Relaxed structures from a DFT study of an N vacancy near the interface of Si3N4 on the polar faces of Al0.25Ga0.75N

They can include metastable forms and reference structures, such as a clean host or a free molecule. Learned potentials proposed many of the starting structures, and made any amorphous part.

A periodic cell (Al20Ga55H21N145Si50, charge -1), relaxed in r2SCAN:
291
Lattice="11.4786 0 0 -0.4415 11.4701 0 -0.3003 -0.2072 23.7841" pbc="T T T"
H 7.276 10.299 0.029
N 10.192 1.217 0.484
N 0.009 6.647 0.493
N 9.165 4.422 0.679
N 6.987 1.987 0.776
N 3.821 2.737 0.844
N 0.751 3.547 0.842
N 6.077 5.035 0.771
N 2.124 8.953 0.773
N 10.55 9.702 0.811
N 4.3 11.095 0.78
N 1.626 0.449 0.934
N 3.089 5.833 0.884
N 8.284 7.385 0.915
N 5.23 8.048 0.914
N 7.461 10.423 1.014
Ga 8.734 2.512 1.254
Ga 1.77 7.094 1.268
Ga 10.123 7.877 1.322
Al 9.24 10.984 1.325
Ga 6.534 0.286 1.431
Ga 3.35 0.911 1.446
Al 0.403 1.71 1.373
Ga 5.684 3.193 1.406
Ga 10.947 4.891 1.399
Ga 7.824 5.584 1.449
Al 0.831 10.216 1.397
Ga 2.583 4.147 1.483
Al 4.735 6.276 1.461
Ga 3.89 9.34 1.494
Ga 6.964 8.635 1.569
N 1.64 7.205 3.206
N 9.216 10.959 3.239
N 0.369 1.8 3.288
N 8.79 2.525 3.255
N 10.962 4.861 3.307
N 10.064 7.868 3.278
N 0.844 10.118 3.306
N 6.522 0.209 3.373
N 3.488 0.971 3.384
N 5.665 3.317 3.353
N 2.596 4.134 3.44
N 7.814 5.552 3.365
N 4.785 6.319 3.378
N 3.884 9.324 3.416
N 6.91 8.61 3.474
Ga 1.682 0.471 3.931
Ga 7 2.014 3.942
Ga 10.539 9.665 3.923
Ga 10.109 1.264 3.952
Ga 3.902 2.777 4.004
Ga 0.84 3.568 4.009
Ga 9.205 4.299 3.957
Al 6.069 5.056 3.98
Al 2.92 5.993 3.965
Ga -0.053 6.639 3.957
Ga 8.31 7.348 3.983
Al 2.112 8.88 3.971
Ga 7.442 10.431 3.982
Ga 4.336 11.144 4.039
Al 5.17 8.046 4.054
N 1.698 0.481 5.899
N 10.138 1.242 5.904
N 7.028 1.923 5.909
N 3.96 2.655 5.928
N 9.3 4.292 5.905
N 6.165 4.989 5.851
N -0.062 6.583 5.91
N 8.326 7.352 5.916
N 5.13 8.009 5.931
N 2.133 8.927 5.875
N 10.527 9.662 5.874
N 7.419 10.421 5.931
N 0.905 3.615 5.962
N 4.39 11.08 5.987
Al 1.753 7.104 6.302
Al 6.557 0.185 6.535
Ga 8.79 2.498 6.515
Ga 5.705 3.222 6.536
Al 11.039 4.817 6.518
Ga 7.894 5.543 6.495
Ga 10.102 7.883 6.523
Ga 6.928 8.587 6.505
Al 3.885 9.316 6.517
Ga 0.816 10.173 6.549
Ga 9.211 10.921 6.537
Ga 3.473 0.918 6.568
Ga 0.44 1.794 6.566
Ga 2.833 4.126 6.614
Ga 4.627 6.049 6.568
N 1.769 7.054 8.278
N 6.546 0.197 8.442
N 11.013 4.778 8.42
N 7.845 5.536 8.437
N 3.932 9.308 8.414
N 3.438 0.972 8.539
N 0.431 1.687 8.54
N 8.774 2.491 8.462
N 5.65 3.258 8.507
N 4.856 6.293 8.544
N 10.121 7.901 8.469
N 6.955 8.608 8.453
N 0.853 10.179 8.528
N 9.219 10.906 8.493
N 2.624 3.951 8.584
Ga 9.222 4.304 9.024
Ga 0.001 6.595 8.983
Ga 8.328 7.343 9.008
Al 5.233 8.065 9.023
Ga 10.104 1.223 9.106
Ga 6.999 1.979 9.095
Al 3.922 2.72 9.136
Ga 0.854 3.498 9.147
Al 6.127 5.009 9.064
Ga 3.04 5.784 9.089
Ga 2.161 8.819 9.068
Ga 7.438 10.388 9.075
Ga 4.318 11.106 9.065
Al 1.732 0.439 9.176
Ga 10.567 9.681 9.18
N 0.002 6.635 10.924
N 8.354 7.369 10.921
N 5.223 8.078 10.92
N 3.927 2.739 11.037
N 9.209 4.303 10.953
N 6.147 4.98 10.961
N 2.97 5.832 11.048
N 7.443 10.396 11.044
N 4.273 11.031 11.013
N 1.703 0.445 11.11
N 10.082 1.282 11.057
N 7.058 1.961 11.073
N 2.184 8.787 11.059
N 0.82 3.481 11.159
N 10.567 9.744 11.206
Ga 10.98 4.863 11.516
Ga 4.794 6.26 11.543
Ga 6.477 0.148 11.588
Al 8.802 2.568 11.577
Ga 5.693 3.213 11.645
Ga 7.875 5.609 11.579
Ga 10.111 7.888 11.586
Ga 6.991 8.584 11.556
Al 3.932 9.248 11.592
Ga 3.495 0.949 11.724
Al 0.36 1.694 11.666
Al 1.679 7.059 11.671
Ga 9.14 11.013 11.747
Ga 2.613 4.045 11.778
Ga 0.952 10.101 11.851
H 0.223 1.486 13.244
H 3.778 1.116 13.313
N 6.096 -0.009 13.422
N 8.95 2.94 13.386
N 10.797 5.203 13.448
N 6.981 8.278 13.449
N 8.08 5.768 13.499
N 5.011 6.104 13.452
N 1.394 7.149 13.546
N 9.994 7.816 13.487
N 4.056 8.685 13.552
N 5.579 3.138 13.739
N 2.953 4.271 13.659
N 9.021 -0.006 13.806
N 1.576 9.828 13.813
H -0.01 4.537 13.86
Si 9.153 4.563 13.929
H 4.262 9.623 13.936
H 6.548 3.387 13.968
Si 8.397 7.414 14
Si 5.489 7.613 14.037
Si -0.214 6.841 14.11
Si 4.555 4.654 14.21
H 0.441 2.646 14.29
Si 2.384 8.341 14.311
Si 5.588 1.331 14.433
H 9.321 10.969 14.354
Si 6.956 11.182 14.486
Si 8.834 1.717 14.563
N 0.549 3.383 15.002
N 7.253 1.382 15.139
Si 2.171 3.896 15.117
Si 0.894 10.6 15.105
N 1.523 0.802 15.377
N 10.668 10.646 15.532
N 9.201 4.319 15.599
N 3.364 2.736 15.712
N 8.463 7.861 15.71
N 4.652 0.458 15.772
N 10.09 1.833 15.771
N 5.686 7.655 15.752
N 6.587 10.178 15.792
N 4.704 4.836 15.945
N -0.387 6.794 15.865
Si 10.614 3.454 16.023
N 2.804 8.045 16.005
Si -0.104 0.807 16.134
Si 3.019 1.174 16.145
H 9.046 5.116 16.201
N 1.944 5.252 16.245
Si 7.032 8.589 16.293
Si 9.801 7.586 16.746
Si 4.367 7.928 16.745
N 1.281 10.02 16.75
Si 4.533 3.346 16.837
Si 5.264 10.864 16.778
H 6.414 2.062 16.92
Si 0.493 5.752 17.001
Si 3.437 5.395 17.052
Si -0.369 10.199 17.152
N 4.241 9.574 17.387
N 11.068 4.209 17.465
Si 2.505 9.163 17.451
N 5.691 2.368 17.579
H 6.806 6.043 17.681
N 2.589 1.35 17.793
N 10.292 8.919 17.792
N -0.15 0.316 17.862
N 9.39 6.435 17.938
N 6.844 0.124 18.034
N 4.049 6.703 17.951
N 7.077 8.77 18.008
N 3.486 4.005 18.053
H 2.028 0.616 18.198
N 0.597 6.75 18.436
H 8.742 2.137 18.494
Si 7.918 5.993 18.642
Si 7.363 10.363 18.736
Si 2.663 2.734 18.793
Si 10.052 3.889 18.903
Si 5.907 1.283 19.011
N 9.636 2.207 18.976
N 8.344 4.43 19.194
Si 10.559 6.516 19.222
N 2.099 8.852 19.189
Si 10.356 0.688 19.28
N 8.969 10.676 19.361
Si 10.1 9.299 19.495
Si 6.489 8.131 19.571
Si 4.265 6.281 19.675
N 4.967 -0.054 19.813
N 1.285 3.029 19.818
Si 1.595 7.27 19.79
N 10.921 4.981 19.924
N 3.8 2.309 19.983
N 5.414 4.907 20.015
N 2.555 5.862 20.123
N 7.483 6.863 20.093
N 4.882 7.93 20.125
N 6.389 2.483 20.23
N 9.883 7.775 20.165
N 6.629 9.759 20.174
Si 7.1 4.051 20.297
N 2.131 0.325 20.369
N -0.037 9.893 20.449
Si 1.71 10.07 20.435
Si 1.114 4.655 20.465
Si 4.883 3.377 20.616
Si 3.764 0.75 20.658
Si 4.771 9.746 20.661
Si 1.116 1.604 20.913
N 10.978 0.941 21.001
H -0.397 10.706 20.966
Si 8.677 7.372 21.317
N 0.688 7.368 21.396
H 0.154 8.237 21.36
N 3.129 9.888 21.531
Si 7.25 10.099 21.776
N 8.362 0.285 22.027
N 7.332 4.323 22.036
N 0.758 4.836 22.172
N 9.522 6.024 22.189
N 8.192 8.747 22.169
N 4.06 0.954 22.336
N 4.496 3.656 22.269
N 5.52 10.158 22.261
H 7.564 0.82 22.393
Si 9.801 1.264 22.389
N 1.659 2.31 22.394
N 10.1 3.043 22.381
H 5.465 6.146 22.391
Si -0.191 6.244 22.48
Si 8.942 4.407 22.691
Si 5.751 4.758 22.807
Si 4.043 10.842 22.82
Si 3.41 2.427 22.91
Si 0.365 3.363 22.905
H 1.927 8.785 23.539
H 10.193 9.475 23.572
H 7.912 7.342 23.69
H 4.965 7.889 23.678

A periodic cell (Al20Ga55H21N145Si50, charge +2, net moment 1 μB), relaxed in r2SCAN:
291
Lattice="11.4786 0 0 -0.4415 11.4701 0 -0.3003 -0.2072 23.7841" pbc="T T T"
H 7.26 10.343 0.012
N 10.19 1.206 0.473
N 0.023 6.634 0.519
N 9.176 4.407 0.671
N 6.099 5.027 0.736
N 6.988 1.989 0.779
N 3.836 2.714 0.811
N 0.733 3.521 0.822
N 2.128 8.93 0.802
N 10.559 9.689 0.809
N 4.304 11.089 0.77
N 1.633 0.432 0.95
N 8.293 7.376 0.908
N 5.247 8.072 0.857
N 7.463 10.436 0.997
Ga 8.743 2.497 1.226
Al 0.385 1.677 1.345
N 3.084 5.816 1.27
Ga 1.713 7.126 1.305
Ga 10.12 7.872 1.313
Al 9.243 10.978 1.297
Ga 6.533 0.288 1.412
Ga 3.363 0.891 1.421
Ga 5.691 3.195 1.378
Ga 2.536 3.994 1.412
Ga 10.939 4.876 1.386
Ga 7.846 5.573 1.428
Al 4.853 6.303 1.372
Al 0.828 10.207 1.399
Ga 6.991 8.652 1.527
Ga 3.906 9.349 1.479
N 8.788 2.521 3.244
Al 3.055 5.843 3.237
N 9.225 10.944 3.222
N 0.353 1.767 3.268
N 5.657 3.331 3.344
N 10.968 4.853 3.304
N 4.872 6.353 3.324
N 10.098 7.849 3.281
N 0.858 10.084 3.314
N 6.524 0.214 3.364
N 3.491 0.962 3.376
N 2.57 4.038 3.397
N 7.827 5.549 3.357
N 1.712 7.145 3.355
N 6.943 8.623 3.44
N 3.893 9.322 3.408
Ga 1.681 0.457 3.899
Ga 10.091 1.247 3.93
Ga 6.997 2.02 3.917
Ga 9.2 4.287 3.938
Ga 10.541 9.658 3.915
Ga 3.91 2.757 3.974
Ga 0.798 3.527 3.955
Al 6.09 5.06 3.952
Ga -0.043 6.614 3.972
Ga 8.325 7.348 3.956
Al 5.215 8.088 3.994
Al 2.135 8.871 3.981
Ga 7.454 10.445 3.954
Ga 4.345 11.152 4.02
N 6.098 5.041 5.845
N 1.693 0.474 5.882
N 10.092 1.234 5.886
N 6.983 1.963 5.893
N 3.903 2.751 5.921
N 0.78 3.56 5.916
N 9.258 4.303 5.892
N -0.035 6.563 5.931
N 8.324 7.361 5.899
N 5.171 8.118 5.881
N 2.159 8.864 5.89
N 10.531 9.658 5.873
N 7.415 10.458 5.91
N 4.368 11.124 5.976
Al 6.546 0.218 6.531
Ga 8.757 2.501 6.515
Ga 5.678 3.252 6.547
Al 10.977 4.806 6.535
Ga 7.894 5.557 6.5
Ga 10.077 7.896 6.537
Ga 6.987 8.659 6.508
Al 3.89 9.371 6.535
Ga 9.202 10.923 6.545
Ga 3.456 0.94 6.571
Ga 0.366 1.724 6.567
Ga 2.538 3.889 6.603
Ga 4.91 6.35 6.581
Al 1.562 7.253 6.575
Ga 0.805 10.184 6.558
N 6.534 0.216 8.431
N 10.99 4.791 8.419
N 7.821 5.553 8.427
N 1.72 7.099 8.396
N 6.939 8.625 8.442
N 3.918 9.329 8.414
N 3.421 1.002 8.523
N 0.414 1.703 8.526
N 8.755 2.502 8.451
N 5.629 3.283 8.492
N 2.607 3.999 8.507
N 4.827 6.316 8.49
N 10.103 7.911 8.469
N 0.843 10.192 8.52
N 9.21 10.913 8.489
Ga 9.193 4.307 9.043
Ga 8.308 7.359 9.029
Ga 10.08 1.232 9.123
Ga 6.984 1.993 9.106
Al 3.913 2.742 9.134
Al 6.118 5.016 9.079
Ga 3.017 5.814 9.109
Ga -0.066 6.594 9.058
Al 5.221 8.11 9.056
Ga 2.159 8.881 9.148
Ga 7.426 10.412 9.096
Ga 4.313 11.138 9.082
Al 1.715 0.456 9.184
Ga 0.816 3.511 9.169
Ga 10.553 9.697 9.209
N 8.342 7.379 10.927
N 5.208 8.087 10.926
N 3.904 2.76 11.015
N 9.193 4.312 10.956
N 6.128 4.997 10.955
N 2.964 5.838 11.037
N -0.018 6.639 10.96
N 7.429 10.41 11.048
N 4.261 11.048 11.011
N 1.682 0.45 11.095
N 10.066 1.293 11.057
N 7.038 1.98 11.066
N 0.815 3.491 11.145
N 2.18 8.805 11.09
N 10.556 9.754 11.213
Ga 6.464 0.168 11.604
Al 8.785 2.578 11.592
Ga 10.961 4.864 11.553
Ga 7.861 5.62 11.602
Ga 4.784 6.271 11.575
Ga 10.095 7.902 11.619
Ga 6.985 8.597 11.579
Al 3.93 9.27 11.634
Ga 3.467 0.961 11.732
Al 0.347 1.697 11.672
Ga 5.671 3.223 11.658
Al 1.669 7.068 11.693
Ga 2.605 4.052 11.803
Ga 9.126 11.026 11.78
Ga 0.94 10.116 11.893
H 0.222 1.487 13.243
H 3.674 1.108 13.299
N 6.095 0.014 13.429
N 8.943 2.944 13.393
N 10.793 5.199 13.465
N 8.074 5.769 13.508
N 5.007 6.11 13.461
N 9.993 7.816 13.503
N 6.981 8.28 13.456
N 1.395 7.148 13.553
N 4.059 8.694 13.565
N 5.581 3.139 13.735
N 2.956 4.276 13.663
N 9.028 -0.01 13.803
N 1.573 9.828 13.816
H -0.018 4.531 13.89
H 6.553 3.393 13.953
Si 9.145 4.563 13.951
Si 8.396 7.415 14.018
H 4.26 9.626 13.968
Si -0.212 6.839 14.127
Si 5.49 7.618 14.055
Si 4.558 4.655 14.224
H 0.446 2.645 14.305
Si 2.383 8.34 14.326
H 9.327 10.967 14.361
Si 5.622 1.344 14.471
Si 6.962 11.177 14.49
Si 8.846 1.719 14.575
N 0.552 3.389 15.006
Si 2.174 3.895 15.127
Si 0.896 10.604 15.111
N 7.271 1.379 15.156
N 1.527 0.806 15.377
N 10.67 10.646 15.533
N 9.202 4.316 15.616
N 3.375 2.737 15.711
N 8.466 7.854 15.72
N 4.663 0.464 15.774
N 10.1 1.834 15.774
N 5.69 7.65 15.762
N 6.589 10.171 15.79
N -0.38 6.79 15.875
Si 10.62 3.455 16.037
N 4.715 4.835 15.951
N 2.808 8.043 16.011
Si -0.097 0.805 16.14
Si 3.025 1.176 16.144
H 9.04 5.107 16.225
N 1.953 5.252 16.249
Si 7.037 8.584 16.301
N 1.285 10.02 16.75
Si 4.544 3.343 16.845
Si 9.808 7.582 16.755
Si 4.372 7.927 16.754
Si 5.27 10.859 16.781
H 6.435 2.071 16.933
Si 0.504 5.749 17.009
Si 3.445 5.392 17.056
Si -0.366 10.193 17.152
N 4.246 9.573 17.39
N 11.08 4.207 17.477
Si 2.509 9.166 17.453
N 5.703 2.365 17.587
H 6.811 6.039 17.691
N 2.595 1.348 17.792
N 10.303 8.911 17.799
N -0.143 0.31 17.864
N 9.401 6.43 17.945
N 6.861 0.114 18.032
N 4.054 6.7 17.957
N 7.085 8.761 18.013
N 3.496 4.003 18.06
H 2.029 0.614 18.19
N 0.609 6.741 18.448
H 8.763 2.135 18.477
Si 7.929 5.987 18.646
Si 7.376 10.353 18.738
Si 2.664 2.731 18.789
Si 10.068 3.881 18.913
Si 5.928 1.267 19.006
N 9.643 2.201 18.985
N 8.359 4.423 19.194
Si 10.568 6.509 19.226
N 2.109 8.848 19.192
Si 10.359 0.678 19.272
N 8.98 10.664 19.368
Si 10.114 9.292 19.5
Si 6.501 8.119 19.571
Si 4.275 6.278 19.674
N 4.981 -0.067 19.811
N 1.288 3.024 19.82
Si 1.61 7.266 19.79
N 10.931 4.977 19.945
N 3.791 2.308 19.993
N 5.429 4.903 20.024
N 2.568 5.858 20.138
N 7.497 6.856 20.103
N 4.894 7.92 20.131
N 6.392 2.471 20.232
N 9.903 7.766 20.178
N 6.64 9.748 20.176
Si 7.111 4.035 20.278
N 2.141 0.313 20.364
Si 1.716 10.059 20.435
Si 1.133 4.654 20.462
N -0.027 9.881 20.464
Si 3.773 0.74 20.639
Si 4.89 3.37 20.598
Si 4.783 9.729 20.654
Si 1.125 1.59 20.898
N 10.986 0.932 20.997
H -0.387 10.695 20.978
Si 8.689 7.372 21.316
N 0.709 7.37 21.421
H 0.171 8.238 21.377
N 3.137 9.869 21.537
Si 7.262 10.085 21.77
N 8.366 0.277 22.013
N 7.352 4.311 22.023
N 0.789 4.833 22.193
N 9.54 6.024 22.213
N 8.204 8.737 22.19
H 7.557 0.829 22.321
N 4.076 0.939 22.323
N 4.501 3.656 22.262
N 5.533 10.138 22.268
Si 9.804 1.252 22.351
N 1.663 2.292 22.392
N 10.106 3.035 22.371
H 5.47 6.146 22.388
Si -0.177 6.239 22.466
Si 8.957 4.402 22.672
Si 5.778 4.747 22.756
Si 4.051 10.825 22.796
Si 3.423 2.407 22.865
Si 0.358 3.344 22.871
H 4.999 7.98 23.625
H 1.906 8.736 23.563
H 10.202 9.457 23.567
H 7.937 7.34 23.679

A periodic cell (Al20Ga55H21N145Si50, charge +3), relaxed in r2SCAN:
291
Lattice="11.4786 0 0 -0.4415 11.4701 0 -0.3003 -0.2072 23.7841" pbc="T T T"
H 7.248 10.353 0.008
N 10.188 1.208 0.471
N 0.019 6.635 0.518
N 9.176 4.407 0.669
N 6.099 5.029 0.732
N 6.987 1.992 0.783
N 3.835 2.717 0.81
N 0.731 3.523 0.821
N 2.127 8.933 0.797
N 10.557 9.691 0.801
N 4.304 11.091 0.769
N 8.29 7.378 0.903
N 5.244 8.076 0.853
N 1.632 0.435 0.958
N 7.46 10.44 0.993
Ga 8.744 2.498 1.213
Al 0.381 1.679 1.336
N 3.083 5.818 1.257
Ga 1.71 7.129 1.286
Ga 10.117 7.874 1.299
Al 9.24 10.981 1.283
Ga 6.53 0.291 1.405
Ga 3.365 0.892 1.411
Ga 5.689 3.199 1.367
Ga 2.533 3.994 1.399
Ga 10.938 4.879 1.377
Ga 7.845 5.573 1.417
Al 4.854 6.306 1.355
Al 0.824 10.208 1.39
Ga 6.991 8.656 1.514
Ga 3.904 9.353 1.471
N 8.785 2.522 3.24
Al 3.053 5.847 3.198
N 9.223 10.944 3.214
N 0.349 1.77 3.264
N 5.654 3.333 3.343
N 10.968 4.855 3.302
N 4.866 6.353 3.322
N 10.094 7.851 3.275
N 0.854 10.085 3.31
N 6.522 0.217 3.361
N 3.49 0.963 3.373
N 2.571 4.048 3.403
N 7.827 5.55 3.352
N 1.714 7.144 3.36
N 6.941 8.626 3.432
N 3.89 9.323 3.406
Ga 1.678 0.459 3.878
Ga 10.085 1.247 3.916
Ga 6.996 2.022 3.906
Ga 0.796 3.528 3.935
Ga 9.2 4.285 3.924
Al 6.091 5.061 3.934
Ga 8.322 7.35 3.939
Ga 10.536 9.66 3.903
Ga 7.453 10.449 3.937
Ga 3.909 2.757 3.956
Ga -0.047 6.618 3.955
Al 5.214 8.09 3.974
Al 2.132 8.875 3.968
Ga 4.346 11.152 4.009
N 6.114 5.032 5.836
N 1.691 0.49 5.873
N 10.078 1.229 5.876
N 6.978 1.967 5.889
N 3.912 2.737 5.913
N 0.764 3.552 5.907
N 9.269 4.295 5.884
N -0.059 6.568 5.923
N 8.307 7.361 5.89
N 5.174 8.129 5.871
N 2.152 8.887 5.884
N 10.526 9.66 5.868
N 7.417 10.47 5.899
N 4.373 11.113 5.969
Al 6.546 0.222 6.529
Ga 8.75 2.498 6.513
Al 10.976 4.807 6.538
Ga 7.933 5.544 6.495
Ga 10.041 7.909 6.533
Ga 7.006 8.693 6.505
Al 3.887 9.372 6.54
Ga 9.197 10.926 6.544
Ga 3.467 0.905 6.567
Ga 0.331 1.703 6.564
Ga 5.682 3.247 6.556
Ga 5.163 6.425 6.646
Al 1.407 7.401 6.625
Ga 0.789 10.22 6.555
Ga 2.473 3.654 6.666
N 6.534 0.215 8.427
N 8.755 2.5 8.448
N 10.99 4.787 8.419
N 7.82 5.55 8.421
N 1.721 7.095 8.382
N 6.937 8.624 8.437
N 3.918 9.328 8.414
N 3.42 1 8.519
N 0.412 1.701 8.521
N 5.629 3.282 8.495
N 2.606 3.989 8.506
N 4.836 6.316 8.487
N 10.104 7.909 8.464
N 0.841 10.19 8.515
N 9.209 10.911 8.487
Ga 9.192 4.301 9.049
Ga 8.307 7.358 9.034
Ga 10.075 1.229 9.13
Ga 6.988 1.987 9.113
Al 6.128 5.002 9.099
Ga 3.015 5.811 9.098
Ga -0.077 6.585 9.07
Al 5.222 8.125 9.076
Ga 7.427 10.415 9.105
Ga 4.317 11.138 9.091
Al 1.713 0.454 9.189
Al 3.925 2.731 9.153
Ga 0.8 3.506 9.191
Ga 2.164 8.891 9.162
Ga 10.55 9.698 9.218
N 8.342 7.377 10.926
N 5.208 8.086 10.933
N 3.906 2.756 11.023
N 9.194 4.311 10.956
N 6.13 4.994 10.963
N 2.966 5.834 11.02
N -0.016 6.636 10.961
N 7.429 10.409 11.05
N 4.261 11.047 11.013
N 1.679 0.446 11.092
N 10.065 1.291 11.059
N 7.039 1.98 11.067
N 2.182 8.802 11.092
N 0.814 3.487 11.151
N 10.555 9.752 11.213
Ga 6.464 0.168 11.613
Al 8.786 2.577 11.6
Ga 10.96 4.862 11.566
Ga 7.863 5.62 11.614
Ga 4.784 6.269 11.583
Ga 10.095 7.902 11.626
Ga 6.988 8.597 11.588
Al 3.931 9.271 11.649
Ga 3.463 0.955 11.743
Al 0.346 1.69 11.681
Ga 5.673 3.218 11.676
Al 1.672 7.065 11.697
Ga 2.607 4.048 11.811
Ga 9.125 11.025 11.795
Ga 0.938 10.113 11.905
H 0.22 1.477 13.249
H 3.647 1.097 13.304
N 6.097 0.018 13.434
N 8.945 2.944 13.396
N 10.794 5.197 13.47
N 8.076 5.768 13.512
N 5.005 6.11 13.462
N 9.995 7.814 13.504
N 6.982 8.278 13.458
N 1.398 7.146 13.552
N 4.061 8.695 13.568
N 5.585 3.139 13.739
N 2.958 4.278 13.663
N 9.032 -0.013 13.804
N 1.573 9.825 13.814
H -0.018 4.528 13.899
H 6.556 3.394 13.96
Si 9.146 4.562 13.96
Si 8.398 7.415 14.026
H 4.26 9.624 13.978
Si -0.209 6.839 14.133
Si 5.492 7.618 14.06
Si 4.56 4.656 14.23
H 0.449 2.641 14.31
Si 2.384 8.337 14.332
H 9.331 10.965 14.367
Si 5.631 1.345 14.486
Si 6.966 11.175 14.495
Si 8.852 1.72 14.58
N 0.553 3.391 15.005
Si 2.176 3.895 15.131
Si 0.898 10.604 15.113
N 7.279 1.378 15.162
N 1.531 0.806 15.375
N 10.672 10.645 15.531
N 9.204 4.313 15.622
N 3.38 2.738 15.709
N 8.469 7.855 15.722
N 4.667 0.465 15.777
N 10.106 1.833 15.775
N 5.692 7.649 15.764
N 6.59 10.168 15.791
N -0.378 6.79 15.876
Si 10.623 3.454 16.042
N 4.717 4.837 15.954
N 2.809 8.042 16.012
Si -0.093 0.803 16.142
Si 3.028 1.177 16.145
H 9.04 5.102 16.234
N 1.955 5.253 16.248
Si 7.039 8.583 16.306
N 1.286 10.018 16.747
Si 4.546 3.344 16.849
Si 9.81 7.582 16.758
Si 4.373 7.926 16.757
Si 5.272 10.857 16.786
H 6.442 2.076 16.94
Si 0.506 5.748 17.012
Si 3.446 5.393 17.059
Si -0.365 10.191 17.152
N 4.246 9.573 17.391
N 11.085 4.207 17.48
Si 2.51 9.166 17.456
N 5.705 2.366 17.59
H 6.811 6.039 17.694
N 2.596 1.349 17.792
N 10.305 8.91 17.8
N -0.14 0.308 17.864
N 9.402 6.428 17.945
N 6.862 0.113 18.034
N 4.055 6.7 17.959
N 7.086 8.76 18.015
N 3.497 4.004 18.061
H 2.03 0.614 18.189
N 0.611 6.741 18.449
H 8.764 2.136 18.476
Si 7.93 5.987 18.647
Si 7.378 10.352 18.739
Si 2.664 2.732 18.789
Si 10.07 3.881 18.915
Si 5.93 1.266 19.008
N 9.645 2.2 18.983
N 8.361 4.422 19.196
Si 10.569 6.509 19.227
N 2.11 8.849 19.193
Si 10.36 0.677 19.269
N 8.981 10.663 19.368
Si 10.115 9.292 19.501
Si 6.501 8.118 19.572
Si 4.276 6.278 19.676
N 4.983 -0.068 19.813
N 1.289 3.025 19.822
Si 1.612 7.267 19.79
N 10.933 4.978 19.948
N 3.789 2.308 19.995
N 5.431 4.904 20.029
N 2.568 5.858 20.14
N 7.497 6.855 20.105
N 4.894 7.92 20.133
N 6.392 2.47 20.235
N 9.904 7.766 20.178
N 6.64 9.747 20.178
Si 7.111 4.033 20.276
N 2.142 0.312 20.365
Si 1.716 10.059 20.436
Si 1.136 4.655 20.46
N -0.027 9.88 20.468
Si 3.773 0.74 20.638
Si 4.89 3.369 20.598
Si 4.784 9.727 20.654
Si 1.126 1.59 20.896
N 10.986 0.933 20.996
H -0.388 10.693 20.981
Si 8.688 7.374 21.315
N 0.71 7.372 21.423
H 0.172 8.24 21.378
N 3.137 9.868 21.539
Si 7.264 10.084 21.769
N 8.366 0.278 22.009
N 7.351 4.312 22.023
N 0.791 4.834 22.194
N 9.539 6.025 22.214
N 8.205 8.736 22.195
H 7.552 0.837 22.291
N 4.075 0.939 22.324
Si 9.803 1.253 22.34
N 4.5 3.657 22.263
N 5.534 10.137 22.272
N 1.661 2.29 22.394
N 10.105 3.036 22.37
H 5.469 6.152 22.39
Si -0.178 6.239 22.457
Si 8.957 4.404 22.666
Si 5.778 4.75 22.747
Si 4.051 10.825 22.791
Si 3.421 2.408 22.86
Si 0.357 3.345 22.866
H 4.996 7.987 23.62
H 1.906 8.741 23.558
H 10.2 9.458 23.559
H 7.935 7.345 23.673
